Relaxed structures from a DFT study of one Cu atom on free-standing monolayer 1H-WS2 with a vacancy of one W and three of its S neighbours (cut from the upper face)

They can include metastable forms and reference structures, such as a clean host or a free molecule. Learned potentials proposed many of the starting structures, and made any amorphous part.

A slab (CuS51W26, net moment 1 μB), relaxed in r2SCAN+rVV10:
78
Lattice="14.2655 8.2362 0 -14.2655 8.2362 0 0 0 17" pbc="T T F"
S 0.072 1.798 6.854
S -1.584 4.603 6.863
S 1.64 4.589 6.88
S 0.022 7.346 6.936
S 9.504 7.303 6.886
S 11.127 10.043 6.874
S -6.344 12.778 6.947
S -3.147 12.761 6.908
S -4.752 4.545 6.977
S 4.764 4.543 6.953
S -9.558 7.273 6.999
S -6.345 7.289 6.993
S -3.168 7.31 6.962
S 3.196 7.328 6.963
S 6.35 7.316 6.966
S -11.096 9.947 6.959
S -7.931 10.029 6.969
S -4.75 10.036 6.97
S -1.561 10.071 6.964
S 1.605 10.085 6.974
S 4.772 10.079 6.996
S 7.945 10.065 6.983
S 6.34 12.804 7.023
S 0.092 12.867 6.977
S 3.18 12.868 7.004
S -1.356 15.574 7.121
Cu 0.259 0.18 8.3
W -1.499 2.769 8.344
W 1.542 2.773 8.388
W 11.114 8.151 8.377
W -1.632 13.7 8.444
W -3.139 5.457 8.507
W 0.024 5.472 8.454
W 3.178 5.475 8.507
W 6.346 5.472 8.513
W -7.937 8.212 8.548
W -4.746 8.213 8.54
W -1.571 8.228 8.513
W 1.604 8.237 8.521
W 4.772 8.23 8.54
W 7.964 8.216 8.519
W 9.581 10.934 8.511
W -9.524 10.953 8.517
W -6.339 10.956 8.525
W -3.161 10.971 8.526
W 0.013 10.994 8.532
W -4.726 13.711 8.479
W -6.316 5.465 8.563
W -11.112 8.168 8.585
W 3.177 10.996 8.553
W 6.367 10.964 8.567
W 4.748 13.728 8.589
W 1.626 13.758 8.595
S 1.341 15.696 9.929
S -2.924 1.696 9.971
S 3.048 1.844 10.047
S -1.501 4.484 10.01
S 1.545 4.518 10.028
S 9.615 7.294 10.035
S -4.689 4.519 10.091
S 4.755 4.551 10.076
S -9.533 7.345 10.143
S -6.329 7.306 10.113
S -3.139 7.284 10.082
S 0.014 7.283 10.054
S 3.175 7.297 10.087
S 6.374 7.3 10.085
S 8 10.031 10.095
S -7.941 10.059 10.091
S -4.745 10.055 10.093
S -1.569 10.057 10.086
S 1.582 10.065 10.097
S 4.766 10.053 10.116
S -6.315 12.807 10.061
S -3.167 12.843 10.069
S 3.137 12.815 10.146
S 6.365 12.792 10.136
S -0.07 12.889 10.078

A slab (CuS51W26, net moment 1 μB), relaxed in r2SCAN+rVV10:
78
Lattice="14.2655 8.2362 0 -14.2655 8.2362 0 0 0 17" pbc="T T F"
S -1.572 4.582 6.881
S 1.641 4.572 6.902
S 0.028 7.332 6.942
S 9.49 7.298 6.86
S 11.132 10.041 6.871
S -3.152 12.749 6.877
S -6.35 12.771 6.932
S -1.512 15.505 6.858
S -4.744 4.549 6.978
S 4.764 4.542 6.96
S -9.554 7.274 7
S -6.342 7.29 6.992
S -3.16 7.306 6.962
S 3.199 7.323 6.966
S 6.352 7.315 6.958
S -11.097 9.948 6.973
S -7.931 10.03 6.97
S -4.748 10.031 6.96
S -1.551 10.067 6.95
S 1.615 10.08 6.966
S 4.781 10.077 6.99
S 7.954 10.069 6.973
S 6.348 12.806 7.019
S 0.104 12.863 6.956
S 3.188 12.867 6.995
S 0.098 1.622 7.102
W 11.119 8.141 8.341
Cu 0.002 16.163 8.284
W -1.501 2.763 8.372
W 1.581 2.789 8.437
W -1.63 13.742 8.386
W -3.133 5.458 8.514
W 0.029 5.465 8.473
W 3.184 5.477 8.521
W 6.354 5.473 8.509
W -7.934 8.213 8.549
W -4.74 8.215 8.536
W -1.565 8.231 8.509
W 1.609 8.238 8.521
W 4.78 8.229 8.536
W 7.971 8.216 8.503
W 9.587 10.934 8.507
W -9.515 10.954 8.527
W -6.332 10.955 8.517
W -3.152 10.974 8.504
W 0.019 10.998 8.514
W 3.185 10.994 8.545
W -4.726 13.706 8.45
W -6.311 5.466 8.562
W -11.102 8.174 8.591
W 6.375 10.963 8.56
W 4.752 13.723 8.585
W 1.636 13.765 8.582
S 1.347 15.687 9.929
S -1.508 4.489 10.03
S 9.632 7.285 10.007
S 11.336 9.911 9.967
S -6.3 12.809 10.049
S -3.14 12.867 10.025
S -0.073 12.902 10.044
S 3.066 1.843 10.072
S -4.687 4.519 10.091
S 1.559 4.545 10.063
S 4.771 4.556 10.081
S -9.529 7.339 10.142
S -6.322 7.308 10.112
S -3.134 7.293 10.081
S 0.017 7.292 10.056
S 3.185 7.308 10.089
S 6.388 7.302 10.078
S 8.008 10.028 10.087
S -7.926 10.06 10.092
S -4.731 10.065 10.083
S -1.563 10.07 10.072
S 1.584 10.073 10.088
S 4.774 10.054 10.109
S 3.139 12.809 10.14
S 6.371 12.79 10.132

A slab (CuS51W26, net moment 1 μB), relaxed in r2SCAN+rVV10:
78
Lattice="14.2655 8.2362 0 -14.2655 8.2362 0 0 0 17" pbc="T T F"
Cu 12.75 8.887 6.437
S -3.199 1.873 7.199
S 0.08 1.943 7.195
S -1.616 4.67 7.246
S 1.65 4.636 7.287
S 9.471 7.306 7.303
S -11.088 9.991 7.33
S -4.787 4.572 7.38
S 4.766 4.565 7.371
S -9.539 7.293 7.394
S -6.352 7.306 7.404
S -3.189 7.336 7.38
S 3.188 7.346 7.387
S 6.328 7.325 7.387
S 0.008 7.371 7.352
S -7.925 10.051 7.385
S -4.762 10.052 7.4
S -1.583 10.074 7.407
S 1.592 10.082 7.409
S 4.752 10.085 7.417
S 7.902 10.075 7.393
S -6.343 12.797 7.382
S -3.143 12.771 7.367
S 0.048 12.824 7.394
S 6.311 12.818 7.432
S 3.142 12.853 7.434
S -1.218 15.616 7.959
W -1.522 2.823 8.686
W 1.564 2.807 8.769
W 11.077 8.185 8.773
W -3.164 5.481 8.911
W 0.007 5.495 8.852
W 3.175 5.497 8.926
W 6.338 5.488 8.941
W -1.588 8.23 8.942
W 1.591 8.237 8.95
W 7.931 8.229 8.938
W -9.53 10.967 8.921
W 9.54 10.958 8.908
W -1.599 13.612 8.949
W -4.734 13.727 8.919
W -9.543 5.51 8.992
W -6.343 5.482 8.972
W -11.099 8.223 8.955
W -7.938 8.228 8.955
W -4.764 8.224 8.964
W 4.76 8.242 8.967
W -6.348 10.97 8.954
W -3.186 10.967 8.973
W 0.003 10.98 8.976
W 3.168 10.989 8.98
W 6.341 10.981 8.981
W 1.551 13.725 9.009
S -13.089 7.6 9.863
S -2.934 1.745 10.326
S 3.024 1.861 10.439
S -1.522 4.491 10.393
S 1.535 4.532 10.425
S 9.601 7.337 10.448
S -4.718 4.529 10.493
S -7.932 4.58 10.544
S 4.745 4.556 10.493
S 7.937 4.586 10.493
S -6.35 7.313 10.531
S -3.161 7.286 10.505
S -0.001 7.279 10.477
S 3.166 7.304 10.515
S 6.359 7.314 10.515
S -9.562 7.375 10.537
S -1.589 10.043 10.527
S -7.958 10.07 10.506
S -4.772 10.052 10.53
S 1.582 10.051 10.531
S 4.758 10.066 10.545
S 7.98 10.054 10.505
S -3.199 12.821 10.532
S -0.039 12.835 10.563
S 3.11 12.834 10.556

A slab (CuS51W26, net moment 1 μB), relaxed in r2SCAN+rVV10:
78
Lattice="14.2655 8.2362 0 -14.2655 8.2362 0 0 0 17" pbc="T T F"
S -1.581 15.504 6.84
S -1.59 4.553 6.941
S 9.476 7.33 6.897
S 11.092 10.063 6.907
S -3.189 12.757 6.898
S -7.943 4.598 7.042
S -4.764 4.57 7.015
S 1.632 4.573 6.957
S 4.754 4.574 6.998
S -9.568 7.321 7.028
S -6.358 7.311 7.021
S -3.177 7.309 6.996
S 0.008 7.319 6.984
S 3.182 7.337 6.999
S 6.335 7.337 6.99
S -11.085 10 6.982
S -4.763 10.043 6.988
S -7.935 10.058 7.004
S -1.574 10.063 6.975
S 1.593 10.08 6.991
S 4.759 10.094 7.016
S 7.927 10.092 7.002
S -6.364 12.796 6.962
S 0.07 12.853 6.964
S 3.163 12.878 7.013
S 0.11 1.556 7.319
W -1.557 2.718 8.435
W 11.109 8.19 8.384
W -1.644 13.751 8.388
Cu -0.214 16.066 8.426
W 1.643 2.791 8.507
W 0.011 5.458 8.525
W 6.346 5.498 8.544
W -1.584 8.233 8.543
W 7.947 8.239 8.535
W -6.337 10.98 8.548
W -3.167 10.983 8.528
W -0.004 11.005 8.532
W 9.548 10.958 8.548
W -4.745 13.729 8.48
W 4.751 2.749 8.564
W -9.546 5.519 8.601
W -6.338 5.491 8.592
W -3.152 5.471 8.555
W 3.176 5.504 8.564
W -7.946 8.237 8.577
W -4.756 8.229 8.568
W 1.589 8.245 8.554
W -11.122 8.252 8.606
W 4.761 8.251 8.567
W 3.159 11.011 8.566
W 6.347 10.992 8.584
W 1.596 13.765 8.587
S 1.31 15.708 9.932
S 9.614 7.31 10.035
S 11.257 9.94 10.032
S -3.145 12.885 10.039
S 3.106 1.859 10.133
S -4.72 4.545 10.126
S -1.542 4.481 10.07
S 1.567 4.568 10.112
S 4.769 4.587 10.121
S 7.957 4.596 10.084
S -6.343 7.329 10.144
S -3.154 7.305 10.118
S -0.001 7.298 10.094
S 3.171 7.335 10.126
S 6.37 7.328 10.112
S -7.926 10.085 10.125
S -4.741 10.082 10.113
S -1.581 10.08 10.097
S 1.563 10.089 10.112
S 4.749 10.081 10.134
S 7.967 10.053 10.12
S -0.088 12.906 10.063
S -7.934 4.586 10.153
S -9.562 7.371 10.16
S 3.108 12.836 10.155

A slab (CuS51W26, net moment 1 μB), relaxed in r2SCAN+rVV10:
78
Lattice="14.2655 8.2362 0 -14.2655 8.2362 0 0 0 17" pbc="T T F"
S -0.007 1.913 6.817
S 1.649 15.515 6.818
S 3.192 1.846 6.909
S -1.619 4.632 6.942
S 1.607 4.639 6.938
S -9.447 7.313 6.938
S 11.076 10.072 6.933
S -0.007 12.796 6.933
S 3.199 12.758 6.942
S -4.761 4.561 7.041
S 4.75 4.574 7.037
S 7.893 4.56 7.042
S 9.447 7.315 6.963
S -0.009 7.362 7.032
S -7.931 10.067 7.038
S -1.59 10.071 7.049
S 1.567 10.072 7.042
S 7.924 10.064 7.049
S -3.209 12.764 6.963
S 6.368 12.788 7.032
S -6.327 7.312 7.054
S -3.18 7.332 7.056
S 3.167 7.341 7.054
S 6.315 7.318 7.059
S -4.773 10.051 7.059
S 4.758 10.056 7.056
S 12.838 7.415 7.244
Cu 0.396 0.232 8.214
W -1.533 2.769 8.389
W 1.532 2.771 8.395
W -11.102 8.182 8.395
W 11.046 8.197 8.441
W -1.646 13.708 8.44
W 1.629 13.764 8.389
W -0.006 5.481 8.535
W 4.741 13.731 8.535
W 4.71 2.722 8.567
W -6.336 5.479 8.611
W -3.163 5.476 8.591
W 3.153 5.482 8.587
W 6.319 5.484 8.613
W 9.513 5.495 8.563
W -7.943 8.229 8.587
W -4.761 8.23 8.629
W -1.591 8.246 8.614
W 1.574 8.25 8.611
W 4.744 8.238 8.629
W 7.923 8.224 8.606
W -6.359 10.971 8.613
W -3.184 10.99 8.606
W -0.007 11.029 8.581
W 3.158 11 8.591
W 6.343 10.976 8.614
W 9.546 10.956 8.581
S -2.958 1.721 10.046
S 2.969 1.717 10.015
S 0.008 13.055 10.046
S -1.532 4.477 10.08
S 1.524 4.478 10.075
S -9.628 7.322 10.075
S -0.006 7.289 10.149
S 9.578 7.317 10.12
S 6.307 12.827 10.149
S -3.142 12.877 10.12
S 3.109 12.911 10.08
S -4.73 4.538 10.16
S 4.713 4.537 10.157
S 7.932 4.582 10.155
S -6.369 7.312 10.175
S -3.162 7.298 10.178
S 3.145 7.305 10.175
S 6.341 7.315 10.183
S -7.982 10.053 10.157
S -4.762 10.074 10.183
S -1.577 10.107 10.164
S 1.563 10.112 10.16
S 4.737 10.089 10.178
S 7.962 10.058 10.164

A slab (CuS51W26, net moment 1 μB), relaxed in r2SCAN+rVV10:
78
Lattice="14.2655 8.2362 0 -14.2655 8.2362 0 0 0 17" pbc="T T F"
S 0.003 1.913 6.817
S -1.65 15.516 6.825
S -3.194 1.845 6.911
S -1.611 4.638 6.939
S 1.616 4.631 6.942
S 9.445 7.312 6.94
S -11.081 10.071 6.934
S -3.202 12.758 6.943
S 0.004 12.796 6.935
S -7.895 4.558 7.042
S -4.753 4.573 7.038
S 4.758 4.56 7.041
S -9.45 7.314 6.963
S 0.006 7.361 7.032
S -7.927 10.062 7.049
S -1.57 10.072 7.042
S 1.587 10.07 7.049
S 7.929 10.066 7.039
S -6.371 12.787 7.032
S 3.207 12.763 6.963
S -6.318 7.316 7.059
S -3.17 7.34 7.054
S 3.177 7.331 7.056
S 6.325 7.311 7.054
S 4.77 10.05 7.059
S -4.76 10.055 7.057
S -12.841 7.414 7.245
Cu -0.392 0.234 8.217
W -1.534 2.77 8.397
W 1.528 2.768 8.39
W -11.048 8.195 8.441
W 11.1 8.181 8.398
W 1.644 13.707 8.441
W -1.634 13.764 8.391
W 0.003 5.48 8.535
W -4.744 13.73 8.536
W -4.713 2.721 8.568
W -9.516 5.494 8.563
W -6.322 5.482 8.614
W -3.156 5.482 8.587
W 3.159 5.474 8.591
W 6.333 5.478 8.611
W -7.927 8.222 8.606
W -4.747 8.237 8.629
W -1.578 8.249 8.611
W 1.588 8.245 8.614
W 4.758 8.229 8.629
W 7.941 8.228 8.588
W -9.549 10.954 8.581
W -6.346 10.975 8.614
W -3.162 10.999 8.592
W 0.004 11.029 8.581
W 3.181 10.989 8.606
W 6.356 10.97 8.614
S -2.972 1.716 10.017
S 2.955 1.719 10.045
S -0.011 13.054 10.046
S -1.527 4.478 10.076
S 1.528 4.476 10.08
S -9.581 7.315 10.121
S 0.003 7.289 10.15
S 9.624 7.32 10.077
S -6.311 12.825 10.15
S -3.113 12.91 10.081
S 3.14 12.876 10.121
S -4.716 4.536 10.158
S 4.726 4.536 10.16
S -7.935 4.581 10.155
S -6.344 7.314 10.183
S -3.148 7.304 10.175
S 3.159 7.297 10.178
S 6.366 7.31 10.175
S -7.965 10.056 10.164
S -4.74 10.088 10.178
S -1.566 10.111 10.16
S 1.574 10.106 10.164
S 4.759 10.072 10.183
S 7.98 10.052 10.158
